Relaxed surfaces of Sr2IrCu (R3m)

Miller indices refer to the conventional cell with roughly a = 4.3 Å, c = 23.4 Å. A slab's termination, or an adsorbate's site, needn't be the most stable one. Unless it was free, the lattice is the bulk crystal's, which may come from another functional.

A (0001) slab (1 Cu, 1 Ir and 2 Sr atoms), relaxed in RPBE:
4
Lattice="4.2799 0 0 -2.14 3.7065 0 0 0 19.3312" pbc="T T F"
Sr 0 0 7.703
Ir 2.14 1.236 9.664
Cu 0 2.471 9.667
Sr 0 0 11.627

A (0001) slab with CO added as an adsorbate (1 C, 3 Cu, 3 Ir, 1 O and 6 Sr atoms), relaxed in RPBE with the first 9 atoms held:
14
Lattice="0 7.4131 0 -6.4199 3.7065 0 0 0 19.3312" pbc="T T F"
Sr 0 0 6.453
Sr -2.14 3.707 6.453
Sr -4.28 7.413 6.453
Ir -2.14 1.236 8.414
Cu -4.28 2.471 8.417
Cu 0 2.471 8.417
Ir -4.28 4.942 8.414
Ir 0 4.942 8.414
Cu -2.14 6.178 8.417
C -4.28 4.983 10.315
Sr -1.936 3.57 10.462
Sr -0.204 7.277 10.462
Sr -4.28 7.661 10.453
O -4.28 4.211 11.331

A (0001) slab (2 Cu, 2 Ir and 4 Sr atoms), relaxed in r2SCAN+rVV10 with the first 2 atoms held:
8
Lattice="4.2481 0 0 -2.1241 3.679 0 0 0 27.101" pbc="T T F"
Sr 0 0 11.601
Sr 0 2.453 15.5
Sr 0 0 7.722
Ir 2.124 1.226 9.626
Cu 0 2.453 9.629
Ir 0 0 17.471
Cu 2.124 1.226 17.474
Sr 0 2.453 19.377
